Relaxed structures from a DFT study of Cl substituting for Cu at the (112)[1-10] symmetric tilt grain boundary in θ-CuAl2

They can include metastable forms and reference structures, such as a clean host or a free molecule. Learned potentials proposed many of the starting structures, and made any amorphous part.

A periodic cell (92 Al, 1 Cl and 45 Cu atoms), relaxed in r2SCAN with the first 26 atoms held:
138
Lattice="8.4873 4.8752 0 0 9.7504 0 0 0 24.1337" pbc="T T T"
Cu 2.206 10.492 0.028
Al 5.259 6.214 0.235
Cu 5.397 8.657 0.212
Al 5.373 11.349 0.301
Al 1.018 3.475 0.866
Al 1.043 8.431 1.056
Cu 7.33 7.245 1.544
Cu 3.241 7.186 1.645
Cu 7.439 12.091 1.563
Cu 3.236 2.311 1.651
Al 3.938 4.649 1.85
Al 6.684 4.675 1.794
Al 3.839 9.618 1.832
Al 6.823 9.653 1.849
Cu 1.075 7.252 22.241
Cu 5.279 7.357 22.188
Al 4.603 9.841 22.171
Cu 5.276 12.266 22.185
Cu 1.073 2.346 22.286
Al 7.438 8.477 22.813
Al 7.352 13.242 23.09
Al 3.236 3.047 23.456
Al 3.141 7.976 23.458
Al 8.261 5.855 23.911
Al 8.46 10.733 23.936
Cu 2.489 5.522 24.067
Al 1.094 1.104 2.397
Al 1.137 5.88 2.382
Al 5.331 7.298 3.077
Al 5.349 12.128 3.068
Cu 7.468 6.042 3.729
Al 8.273 13.331 3.748
Al 2.435 3.539 3.813
Cu 3.244 6.009 3.799
Al 2.449 8.407 3.82
Al 8.273 8.428 3.759
Cu 3.228 10.898 3.821
Cu 7.503 10.938 3.783
Al 5.375 4.74 4.439
Al 5.364 9.616 4.446
Al 1.117 1.223 5.205
Al 1.138 6.1 5.201
Cu 7.503 4.837 5.819
Al 6.724 7.28 5.826
Cu 7.502 9.717 5.823
Al 4.031 2.384 5.86
Cu 3.267 4.825 5.871
Al 4.02 7.259 5.875
Cu 3.255 9.691 5.883
Al 6.73 12.158 5.852
Al 1.134 3.584 6.487
Al 1.152 8.436 6.5
Al 5.405 4.907 7.269
Al 5.379 9.763 7.261
Cu 3.259 3.648 7.925
Al 8.315 6.122 7.861
Cu 7.506 8.543 7.885
Al 2.487 10.945 7.931
Al 8.33 11.001 7.893
Cu 7.538 13.38 7.905
Al 2.528 6.072 7.995
Cu 3.292 8.482 7.978
Al 5.411 12.134 8.522
Al 5.397 7.229 8.583
Al 1.105 3.801 9.288
Al 1.178 8.564 9.261
Al 6.847 4.971 9.832
Al 6.763 9.855 9.839
Cu 3.247 2.411 9.975
Cu 7.492 7.34 9.978
Al 3.985 9.753 10.024
Al 4.101 4.8 10.06
Cu 3.3 7.254 10.128
Cu 7.528 12.251 10.143
Al 1.141 1.314 10.631
Al 1.114 6.116 10.847
Al 5.293 11.792 11.252
Al 5.492 6.798 11.386
Al 2.322 3.699 11.806
Al 0.307 8.825 11.777
Al 8.142 8.572 11.935
Cu 6.399 4.146 12.07
Cu 5.724 9.402 12.059
Cu 3.2 6.002 12.324
Al 3.183 8.452 12.3
Al 7.446 11.184 12.707
Cl 3.818 2.396 13.185
Al 7.391 6.121 13.317
Cu 1.065 7.361 13.593
Cu 0.863 2.608 13.736
Cu 5.213 7.462 13.714
Al 4.798 4.954 13.818
Al 1.643 9.915 13.89
Al 1.719 5.036 13.998
Al 4.389 9.88 14.102
Al 7.248 8.898 14.506
Al 7.262 13.332 14.456
Al 3.105 7.335 15.125
Al 3.069 2.456 15.527
Cu 0.94 8.554 15.824
Al 0.188 1.304 15.899
Cu 0.953 3.727 15.893
Cu 5.213 3.719 15.915
Al 0.158 6.193 15.889
Al 5.995 6.186 15.921
Cu 5.233 8.554 15.958
Al 5.96 11.086 15.968
Al 3.138 5.063 16.537
Al 3.084 9.77 16.585
Al 7.337 8.535 17.333
Al 7.335 13.403 17.298
Al 1.738 7.345 17.935
Cu 0.965 9.767 17.934
Al 1.741 2.47 17.998
Cu 0.999 4.91 17.958
Cu 5.234 4.926 18.005
Al 4.44 7.361 18.026
Cu 5.215 9.801 18.026
Al 4.461 12.252 18.033
Al 7.362 6.18 18.615
Al 7.351 11.055 18.61
Al 3.119 4.855 19.391
Al 3.104 9.711 19.393
Cu 0.994 1.224 20.027
Al 0.186 3.612 20.016
Cu 0.982 6.113 20.022
Al 0.197 8.491 20.016
Al 6.031 3.678 20.076
Cu 5.252 6.138 20.072
Al 6.025 8.558 20.076
Cu 5.248 11.005 20.097
Al 3.119 2.497 20.703
Al 3.121 7.378 20.704
Al 7.376 5.924 21.393
Al 7.387 10.926 21.415
Al 1.723 4.75 21.916
Al 1.752 9.651 21.93
Al 4.538 4.928 22.095

A periodic cell (92 Al, 1 Cl and 45 Cu atoms), relaxed in r2SCAN with the first 26 atoms held:
138
Lattice="8.4873 4.8752 0 0 9.7504 0 0 0 24.1337" pbc="T T T"
Cu 2.206 10.492 0.028
Al 5.259 6.214 0.235
Cu 5.397 8.657 0.212
Al 5.373 11.349 0.301
Al 1.018 3.475 0.866
Al 1.043 8.431 1.056
Cu 7.33 7.245 1.544
Cu 3.241 7.186 1.645
Cu 7.439 12.091 1.563
Cu 3.236 2.311 1.651
Al 3.938 4.649 1.85
Al 6.684 4.675 1.794
Al 3.839 9.618 1.832
Al 6.823 9.653 1.849
Cu 1.075 7.252 22.241
Cu 5.279 7.357 22.188
Al 4.603 9.841 22.171
Cu 5.276 12.266 22.185
Cu 1.073 2.346 22.286
Al 7.438 8.477 22.813
Al 7.352 13.242 23.09
Al 3.236 3.047 23.456
Al 3.141 7.976 23.458
Al 8.261 5.855 23.911
Al 8.46 10.733 23.936
Cu 2.489 5.522 24.067
Al 1.074 1.101 2.395
Al 1.119 5.884 2.382
Al 5.314 7.297 3.074
Al 5.342 12.13 3.068
Cu 7.43 6.04 3.728
Al 2.399 3.543 3.79
Cu 3.209 6.018 3.786
Al 2.416 8.416 3.795
Al 8.235 8.424 3.77
Cu 3.208 10.907 3.81
Cu 7.479 10.933 3.78
Al 8.243 13.328 3.754
Al 5.318 4.741 4.434
Al 5.334 9.618 4.431
Al 1.067 1.223 5.174
Al 1.088 6.106 5.198
Cu 7.434 4.838 5.809
Al 6.656 7.279 5.818
Cu 3.203 9.703 5.846
Cu 7.437 9.703 5.833
Al 6.676 12.145 5.833
Al 3.979 2.405 5.854
Cu 3.197 4.821 5.851
Al 3.957 7.263 5.862
Al 1.068 3.586 6.464
Al 1.074 8.45 6.501
Al 5.301 4.899 7.236
Al 5.317 9.776 7.232
Al 8.232 6.081 7.837
Cu 3.138 3.609 7.935
Al 2.374 6.149 7.879
Cu 3.179 8.518 7.924
Cu 7.468 8.473 7.908
Al 2.422 10.965 7.873
Al 8.245 11.002 7.87
Cu 7.441 13.377 7.884
Al 5.288 7.272 8.617
Al 5.291 12.139 8.608
Al 1.052 3.244 9.23
Al 1.04 8.831 9.315
Al 6.643 9.811 9.691
Al 6.704 4.926 9.77
Al 3.877 4.971 9.752
Al 3.747 9.812 9.93
Cu 7.333 7.284 10.115
Cu 3.236 7.382 10.131
Cu 7.364 12.235 10.081
Cu 3.269 2.429 10.157
Cl 1.118 4.859 11.065
Al 0.993 1.313 11.233
Al 1.049 7.08 11.286
Cu 5.163 3.892 11.465
Al 5.337 6.364 11.485
Cu 5.319 8.774 11.476
Al 5.427 11.249 11.48
Al 7.7 8.464 12.197
Al 7.583 13.502 12.197
Al 3.126 2.929 12.532
Al 3.198 7.987 12.517
Al 7.473 6.058 13.499
Al 7.49 10.934 13.506
Cu 1.044 2.511 13.723
Cu 1.074 7.396 13.72
Cu 5.354 7.406 13.714
Cu 5.375 12.283 13.704
Al 4.576 4.98 13.803
Al 4.571 9.898 13.832
Al 1.826 9.893 13.866
Al 1.915 4.998 14.044
Al 7.449 8.575 14.755
Al 7.431 13.453 14.771
Al 3.207 7.306 15.236
Al 3.185 2.417 15.251
Al 0.308 1.271 15.944
Cu 5.267 3.693 15.902
Al 6.043 6.157 15.932
Cu 1.094 8.558 15.908
Cu 5.279 8.581 15.905
Al 6.056 11.036 15.933
Cu 1.077 3.666 15.965
Al 0.308 6.157 15.97
Al 3.167 4.97 16.586
Al 3.172 9.833 16.568
Al 7.407 8.499 17.426
Al 7.406 13.38 17.424
Al 1.825 2.446 18.019
Cu 1.05 4.89 18.017
Cu 5.27 4.902 17.991
Al 1.815 7.337 18.008
Al 4.5 7.351 17.988
Cu 1.044 9.763 17.984
Cu 5.284 9.782 18
Al 4.504 12.218 17.991
Al 7.4 6.153 18.633
Al 7.406 11.029 18.64
Al 3.16 4.841 19.416
Al 3.156 9.714 19.391
Al 0.22 3.592 20.048
Al 0.227 8.485 20.047
Cu 1.018 1.223 20.053
Al 6.049 3.669 20.078
Cu 1.016 6.107 20.058
Cu 5.271 6.135 20.066
Al 6.046 8.55 20.092
Cu 5.275 10.998 20.081
Al 3.141 2.487 20.713
Al 3.144 7.378 20.709
Al 7.381 5.933 21.397
Al 7.396 10.924 21.423
Al 1.734 4.744 21.933
Al 1.763 9.653 21.943
Al 4.54 4.926 22.089

A periodic cell (92 Al and 46 Cu atoms), relaxed in r2SCAN with the first 26 atoms held:
138
Lattice="8.4873 4.8752 0 0 9.7504 0 0 0 24.1337" pbc="T T T"
Cu 2.206 10.492 0.028
Al 5.259 6.214 0.235
Cu 5.397 8.657 0.212
Al 5.373 11.349 0.301
Al 1.018 3.475 0.866
Al 1.043 8.431 1.056
Cu 7.33 7.245 1.544
Cu 3.241 7.186 1.645
Cu 7.439 12.091 1.563
Cu 3.236 2.311 1.651
Al 3.938 4.649 1.85
Al 6.684 4.675 1.794
Al 3.839 9.618 1.832
Al 6.823 9.653 1.849
Cu 1.075 7.252 22.241
Cu 5.279 7.357 22.188
Al 4.603 9.841 22.171
Cu 5.276 12.266 22.185
Cu 1.073 2.346 22.286
Al 7.438 8.477 22.813
Al 7.352 13.242 23.09
Al 3.236 3.047 23.456
Al 3.141 7.976 23.458
Al 8.261 5.855 23.911
Al 8.46 10.733 23.936
Cu 2.489 5.522 24.067
Al 1.082 1.108 2.405
Al 1.125 5.888 2.392
Al 5.322 7.314 3.08
Al 5.341 12.141 3.071
Cu 7.442 6.055 3.732
Al 2.42 3.556 3.808
Cu 3.227 6.034 3.797
Al 2.432 8.432 3.821
Al 8.243 8.44 3.777
Cu 3.215 10.914 3.823
Cu 7.484 10.949 3.785
Al 8.249 13.344 3.768
Al 5.34 4.755 4.458
Al 5.338 9.632 4.469
Al 1.084 1.243 5.199
Al 1.106 6.143 5.211
Cu 7.458 4.866 5.834
Al 6.681 7.307 5.846
Cu 7.454 9.739 5.849
Al 3.985 2.429 5.882
Cu 3.224 4.857 5.876
Al 3.966 7.3 5.901
Cu 3.217 9.725 5.894
Al 6.69 12.181 5.851
Al 1.093 3.613 6.431
Al 1.103 8.477 6.533
Al 5.349 4.979 7.292
Al 5.334 9.868 7.308
Al 2.454 6.13 7.947
Al 8.264 6.139 7.854
Cu 7.416 8.565 7.949
Al 2.476 11.003 7.925
Al 8.248 11.021 7.889
Cu 7.472 13.403 7.926
Cu 3.239 3.69 7.986
Cu 3.201 8.564 8.02
Al 5.31 7.323 8.65
Al 5.328 12.222 8.654
Al 1.072 3.419 9.09
Al 1.022 8.469 9.368
Al 6.918 4.921 9.882
Cu 7.403 7.295 10.121
Al 7.3 9.781 10.121
Cu 3.182 2.394 10.16
Cu 3.207 7.262 10.16
Cu 7.38 12.2 10.203
Al 3.284 4.834 10.267
Al 3.246 9.745 10.265
Al 0.937 1.25 11.223
Al 1.061 6.329 11.259
Cu 5.221 8.676 11.254
Cu 1.161 3.845 11.438
Cu 5.353 3.817 11.438
Al 5.291 6.271 11.432
Al 5.308 11.129 11.357
Al 8.133 13.562 12.108
Al 7.399 8.338 12.354
Al 3.192 2.938 12.531
Al 3.116 7.913 12.489
Al 7.427 10.898 13.306
Cu 0.988 2.483 13.645
Al 7.401 5.951 13.555
Cu 1.044 7.317 13.663
Cu 5.323 7.371 13.668
Cu 5.305 12.172 13.67
Al 1.81 4.941 13.788
Al 4.553 4.932 13.821
Al 4.524 9.813 13.815
Al 1.779 9.852 13.821
Al 7.382 13.311 14.655
Al 7.398 8.636 14.823
Al 3.155 2.388 15.21
Al 3.164 7.256 15.198
Al 0.294 1.249 15.918
Cu 5.255 3.646 15.877
Cu 1.081 3.653 15.884
Al 0.3 6.107 15.883
Al 6.009 6.127 15.937
Cu 1.047 8.519 15.864
Cu 5.234 8.537 15.905
Al 6.027 10.989 15.909
Al 3.164 4.93 16.537
Al 3.137 9.798 16.536
Al 7.384 8.473 17.447
Al 7.391 13.344 17.356
Al 1.81 2.425 17.974
Cu 1.036 4.865 17.965
Cu 5.267 4.87 17.982
Al 1.797 7.303 17.964
Al 4.481 7.321 17.99
Cu 1.027 9.732 17.955
Cu 5.252 9.763 17.999
Al 4.497 12.198 17.981
Al 7.392 6.114 18.619
Al 7.389 11.01 18.621
Al 3.152 4.826 19.383
Al 3.139 9.699 19.377
Cu 1.012 1.209 20.034
Al 0.215 3.583 20.03
Cu 1.012 6.086 20.03
Al 0.231 8.47 20.03
Al 6.05 3.654 20.067
Cu 5.269 6.12 20.061
Al 6.031 8.541 20.087
Cu 5.263 10.99 20.079
Al 3.134 2.478 20.704
Al 3.138 7.361 20.702
Al 7.383 5.933 21.389
Al 7.395 10.924 21.41
Al 1.733 4.742 21.923
Al 1.76 9.65 21.936
Al 4.55 4.921 22.087

A slab (92 Al, 1 Cl and 45 Cu atoms), relaxed in r2SCAN with the first 26 atoms held:
138
Lattice="8.4873 4.8752 0 0 9.7504 0 0 0 36.73" pbc="T T F"
Al 4.653 9.861 16.33
Cu 5.326 12.283 16.344
Cu 1.134 2.365 16.442
Cu 1.128 7.278 16.404
Cu 5.34 7.372 16.353
Al 7.498 8.501 16.944
Al 7.402 13.268 17.236
Al 3.289 3.054 17.622
Al 3.202 7.982 17.62
Al 0.022 5.878 18.091
Al 8.321 5.877 18.073
Cu 2.542 5.522 18.235
Cu 2.274 10.495 18.33
Al 5.314 6.227 18.544
Cu 5.461 8.673 18.502
Al 5.428 11.358 18.605
Al 1.071 3.484 19.176
Al 1.094 8.432 19.334
Cu 7.394 7.242 19.864
Cu 7.496 12.094 19.878
Cu 3.29 2.313 19.969
Cu 3.291 7.186 19.957
Al 6.75 4.679 20.083
Al 3.899 9.619 20.14
Al 6.899 9.654 20.135
Al 3.986 4.658 20.159
Cl 3.217 7.672 4.572
Al 3.191 7.918 6.677
Al 3.193 3.047 6.793
Al 7.413 6.229 7.562
Al 7.445 11.101 7.561
Cu 1.089 2.567 7.889
Al 1.749 5.078 7.905
Al 4.636 5.081 7.92
Cu 1.1 7.452 7.921
Cu 5.278 7.461 7.938
Al 1.724 9.925 7.903
Al 4.639 9.932 7.93
Cu 5.292 12.323 7.901
Al 7.424 8.705 8.581
Al 7.438 13.578 8.576
Al 3.191 7.313 9.393
Al 3.197 2.434 9.455
Al 0.312 1.333 10.037
Cu 1.07 3.756 10.018
Cu 5.32 3.764 10.037
Al 0.313 6.21 10.046
Cu 1.064 8.633 10.04
Al 6.068 6.225 10.064
Cu 5.314 8.644 10.069
Al 6.071 11.094 10.056
Al 3.193 5.007 10.686
Al 3.188 9.853 10.69
Al 7.435 8.582 11.438
Al 7.43 13.453 11.443
Al 1.837 2.502 12.093
Cu 1.07 4.941 12.111
Cu 5.311 4.957 12.138
Al 1.827 7.38 12.103
Al 4.548 7.396 12.129
Cu 1.063 9.818 12.117
Al 4.55 12.275 12.116
Cu 5.311 9.838 12.156
Al 7.433 6.226 12.754
Al 7.438 11.094 12.76
Al 3.193 4.867 13.53
Al 3.188 9.759 13.525
Cu 1.06 1.267 14.185
Al 0.256 3.644 14.153
Al 6.095 3.705 14.212
Cu 1.061 6.142 14.182
Cu 5.318 6.17 14.219
Al 0.266 8.524 14.172
Al 6.086 8.586 14.229
Cu 5.316 11.037 14.232
Al 3.191 7.408 14.849
Al 3.186 2.526 14.862
Al 7.438 5.947 15.547
Al 7.451 10.951 15.563
Al 1.782 4.771 16.072
Al 1.817 9.681 16.086
Al 4.595 4.946 16.243
Al 1.143 1.107 20.708
Al 1.186 5.892 20.692
Al 5.377 7.287 21.396
Al 5.403 12.124 21.386
Cu 7.509 6.037 22.042
Al 2.465 3.54 22.135
Cu 3.275 6.015 22.136
Al 2.489 8.415 22.136
Al 8.303 8.423 22.087
Cu 7.552 10.929 22.09
Al 8.313 13.326 22.068
Cu 3.271 10.901 22.158
Al 5.396 4.733 22.74
Al 5.398 9.607 22.739
Al 1.136 1.23 23.541
Al 1.154 6.106 23.552
Cu 7.525 4.833 24.132
Cu 7.527 9.704 24.149
Cu 3.245 4.81 24.215
Al 4.003 7.266 24.25
Al 6.741 7.261 24.15
Cu 3.245 9.689 24.22
Al 6.742 12.14 24.15
Al 4.003 2.393 24.256
Al 1.146 3.568 24.907
Al 1.148 8.448 24.907
Al 5.361 4.917 25.487
Al 5.36 9.792 25.485
Al 8.35 6.103 26.235
Cu 7.502 8.459 26.218
Al 8.346 10.979 26.243
Cu 7.505 13.338 26.211
Al 2.528 6.093 26.348
Cu 3.229 3.637 26.359
Cu 3.235 8.512 26.359
Al 2.532 10.967 26.354
Al 5.31 7.29 26.989
Al 5.309 12.172 26.991
Al 1.041 3.642 27.781
Al 6.48 5.002 27.848
Al 1.041 8.517 27.777
Al 6.467 9.875 27.849
Cu 7.357 7.355 28.54
Cu 7.357 12.226 28.538
Cu 3.259 2.386 28.594
Al 3.436 4.827 28.608
Cu 3.259 7.262 28.59
Al 3.43 9.7 28.618
Al 1.005 1.216 28.953
Al 1.009 6.093 28.952
Cu 5.364 3.723 29.605
Cu 5.362 8.6 29.612
Al 5.341 6.227 29.93
Al 5.337 11.104 29.937
Al 7.641 4.58 30.19
Al 7.636 9.471 30.191

A slab (92 Al, 1 Cl and 45 Cu atoms), relaxed in r2SCAN with the first 26 atoms held:
138
Lattice="8.4873 4.8752 0 0 9.7504 0 0 0 36.73" pbc="T T F"
Al 4.653 9.861 16.33
Cu 5.326 12.283 16.344
Cu 1.134 2.365 16.442
Cu 1.128 7.278 16.404
Cu 5.34 7.372 16.353
Al 7.498 8.501 16.944
Al 7.402 13.268 17.236
Al 3.289 3.054 17.622
Al 3.202 7.982 17.62
Al 0.022 5.878 18.091
Al 8.321 5.877 18.073
Cu 2.542 5.522 18.235
Cu 2.274 10.495 18.33
Al 5.314 6.227 18.544
Cu 5.461 8.673 18.502
Al 5.428 11.358 18.605
Al 1.071 3.484 19.176
Al 1.094 8.432 19.334
Cu 7.394 7.242 19.864
Cu 7.496 12.094 19.878
Cu 3.29 2.313 19.969
Cu 3.291 7.186 19.957
Al 6.75 4.679 20.083
Al 3.899 9.619 20.14
Al 6.899 9.654 20.135
Al 3.986 4.658 20.159
Al 3.203 8.312 6.544
Al 3.198 3.48 6.974
Cu 3.197 6.04 7.181
Al 7.554 6.227 7.542
Al 7.321 11.099 7.538
Al 1.126 4.96 7.658
Al 5.258 4.966 7.69
Cu 1.131 7.433 7.79
Cu 5.268 7.441 7.805
Cu 1.136 2.537 7.918
Cu 5.262 12.292 7.929
Al 1.746 9.943 7.953
Al 4.638 9.947 7.978
Al 7.389 8.646 8.605
Al 7.49 13.516 8.594
Al 3.201 7.393 9.35
Al 3.203 2.399 9.468
Cu 1.093 3.788 10.003
Cu 5.312 3.794 10.023
Al 0.332 6.22 10.021
Al 6.065 6.235 10.044
Cu 1.067 8.614 10.008
Cu 5.324 8.624 10.041
Al 0.316 1.345 10.062
Al 6.083 11.107 10.08
Al 3.201 5.053 10.681
Al 3.194 9.832 10.709
Al 7.44 8.578 11.436
Al 7.438 13.451 11.434
Al 1.839 2.511 12.094
Cu 1.075 4.944 12.102
Cu 5.318 4.96 12.13
Al 1.841 7.387 12.086
Al 4.541 7.403 12.114
Cu 1.065 9.819 12.105
Cu 5.321 9.841 12.146
Al 4.557 12.283 12.12
Al 7.441 6.226 12.748
Al 7.441 11.098 12.753
Al 3.198 4.88 13.524
Al 3.192 9.726 13.519
Cu 1.068 1.267 14.181
Al 0.258 3.643 14.15
Al 6.099 3.704 14.209
Cu 1.061 6.143 14.175
Cu 5.326 6.171 14.213
Al 0.272 8.524 14.163
Al 6.087 8.586 14.225
Cu 5.315 11.036 14.231
Al 3.188 2.526 14.854
Al 3.193 7.405 14.861
Al 7.443 5.951 15.543
Al 7.453 10.951 15.559
Al 1.777 4.773 16.073
Al 1.815 9.68 16.086
Al 4.599 4.946 16.239
Al 1.139 1.1 20.708
Al 1.18 5.898 20.689
Al 5.374 7.299 21.391
Al 5.404 12.136 21.382
Cu 7.501 6.044 22.05
Al 2.466 3.548 22.137
Cu 3.273 6.018 22.12
Al 2.499 8.422 22.129
Al 8.299 8.433 22.096
Cu 3.277 10.909 22.148
Cu 7.541 10.929 22.106
Al 8.314 13.332 22.062
Al 5.383 4.746 22.768
Al 5.4 9.615 22.776
Al 1.141 1.255 23.526
Al 1.16 6.08 23.534
Cu 7.508 4.85 24.132
Al 4.022 2.406 24.243
Cu 3.273 4.821 24.206
Al 4.052 7.272 24.208
Al 6.751 7.273 24.168
Cu 3.28 9.719 24.216
Cu 7.52 9.702 24.181
Al 6.728 12.147 24.162
Al 1.156 8.461 24.751
Al 1.165 3.583 24.9
Al 5.382 4.971 25.637
Al 5.424 9.796 25.631
Al 8.337 6.08 26.211
Al 8.295 10.961 26.2
Cu 7.477 13.413 26.195
Cu 3.258 3.654 26.345
Al 2.557 6.11 26.269
Cu 3.339 8.52 26.302
Cu 7.523 8.481 26.266
Al 2.591 10.954 26.347
Al 5.379 7.293 27.035
Al 5.367 12.188 26.956
Al 1.141 8.486 27.409
Al 1.128 3.602 27.793
Cu 7.451 12.087 28.263
Cu 7.509 7.197 28.377
Al 7.029 9.601 28.435
Al 7.306 4.808 28.479
Cu 3.207 7.273 28.523
Cu 3.383 2.366 28.555
Al 3.474 4.849 28.569
Al 3.719 9.621 28.604
Al 1.047 6.068 28.812
Al 1.201 1.164 28.852
Cu 5.407 3.774 29.502
Al 5.423 6.404 29.664
Al 5.461 11.177 29.761
Al 1.461 8.484 30.066
Al 7.461 12.735 30.677
Cl 5.433 7.024 31.704

A slab (92 Al and 46 Cu atoms), relaxed in r2SCAN with the first 26 atoms held:
138
Lattice="8.4873 4.8752 0 0 9.7504 0 0 0 36.73" pbc="T T F"
Al 4.653 9.861 16.33
Cu 5.326 12.283 16.344
Cu 1.134 2.365 16.442
Cu 1.128 7.278 16.404
Cu 5.34 7.372 16.353
Al 7.498 8.501 16.944
Al 7.402 13.268 17.236
Al 3.289 3.054 17.622
Al 3.202 7.982 17.62
Al 0.022 5.878 18.091
Al 8.321 5.877 18.073
Cu 2.542 5.522 18.235
Cu 2.274 10.495 18.33
Al 5.314 6.227 18.544
Cu 5.461 8.673 18.502
Al 5.428 11.358 18.605
Al 1.071 3.484 19.176
Al 1.094 8.432 19.334
Cu 7.394 7.242 19.864
Cu 7.496 12.094 19.878
Cu 3.29 2.313 19.969
Cu 3.291 7.186 19.957
Al 6.75 4.679 20.083
Al 3.899 9.619 20.14
Al 6.899 9.654 20.135
Al 3.986 4.658 20.159
Al 3.206 8.316 6.545
Al 3.2 3.481 6.975
Cu 3.198 6.043 7.182
Al 7.555 6.231 7.544
Al 7.323 11.103 7.536
Al 1.127 4.963 7.656
Al 5.259 4.968 7.691
Cu 1.133 7.436 7.791
Cu 5.27 7.444 7.806
Cu 1.137 2.539 7.919
Cu 5.264 12.295 7.929
Al 1.749 9.946 7.955
Al 4.641 9.951 7.975
Al 7.391 8.649 8.604
Al 7.491 13.519 8.594
Al 3.203 7.395 9.35
Al 3.205 2.401 9.469
Cu 1.094 3.79 10.003
Cu 5.313 3.796 10.024
Al 0.333 6.221 10.02
Al 6.065 6.239 10.045
Cu 1.067 8.616 10.009
Cu 5.325 8.627 10.039
Al 0.316 1.348 10.063
Al 6.085 11.109 10.08
Al 3.202 5.056 10.679
Al 3.194 9.834 10.71
Al 7.44 8.581 11.435
Al 7.438 13.452 11.436
Al 1.839 2.514 12.095
Cu 1.077 4.947 12.1
Cu 5.318 4.963 12.13
Al 1.842 7.39 12.087
Al 4.543 7.406 12.113
Cu 1.065 9.822 12.105
Cu 5.322 9.842 12.146
Al 4.558 12.285 12.119
Al 7.44 6.229 12.747
Al 7.441 11.098 12.754
Al 3.197 4.883 13.523
Al 3.191 9.728 13.518
Al 0.256 3.647 14.148
Cu 1.065 1.269 14.181
Al 6.098 3.705 14.209
Cu 1.06 6.145 14.173
Cu 5.325 6.173 14.212
Al 0.271 8.527 14.163
Al 6.087 8.588 14.225
Cu 5.314 11.037 14.231
Al 3.188 2.527 14.852
Al 3.193 7.406 14.862
Al 7.442 5.949 15.544
Al 7.453 10.948 15.558
Al 1.778 4.774 16.071
Al 1.818 9.681 16.083
Al 4.596 4.947 16.237
Al 1.141 1.103 20.707
Al 1.179 5.897 20.697
Al 5.375 7.303 21.39
Al 5.403 12.116 21.38
Cu 7.502 6.05 22.039
Al 2.464 3.536 22.132
Cu 3.276 6.017 22.126
Al 2.504 8.416 22.132
Al 8.295 8.429 22.113
Cu 3.271 10.894 22.145
Cu 7.545 10.917 22.119
Al 8.32 13.325 22.053
Al 5.391 4.734 22.727
Al 5.411 9.607 22.798
Al 1.152 1.232 23.532
Al 1.155 6.069 23.545
Cu 7.525 4.845 24.094
Al 6.716 12.127 24.148
Al 4.01 2.385 24.223
Cu 3.253 4.807 24.195
Al 4.05 7.26 24.231
Al 6.77 7.269 24.213
Cu 3.3 9.691 24.221
Cu 7.532 9.683 24.214
Al 1.18 8.442 24.766
Al 1.144 3.559 24.913
Al 5.366 4.911 25.498
Al 5.425 9.761 25.651
Cu 7.519 13.336 26.122
Al 8.369 6.095 26.205
Cu 3.252 3.615 26.308
Al 2.531 6.104 26.289
Al 2.596 10.929 26.33
Al 8.259 10.975 26.291
Cu 3.327 8.483 26.355
Cu 7.527 8.496 26.371
Al 5.423 12.161 26.933
Al 5.388 7.225 27.003
Al 1.086 8.561 27.446
Al 1.193 3.548 27.791
Al 6.598 4.908 27.861
Al 3.659 4.815 28.448
Cu 3.368 2.357 28.53
Cu 7.468 7.145 28.554
Al 3.435 9.663 28.621
Al 7.432 9.684 28.6
Cu 7.536 12.296 28.579
Cu 3.362 7.247 28.73
Al 1.208 6.086 28.774
Al 1.106 1.133 28.914
Cu 5.465 8.55 29.356
Cu 5.437 3.681 29.613
Al 5.447 11.071 29.584
Al 5.436 6.196 29.923
Al 1.429 8.425 30.094
Al 7.579 4.658 30.337
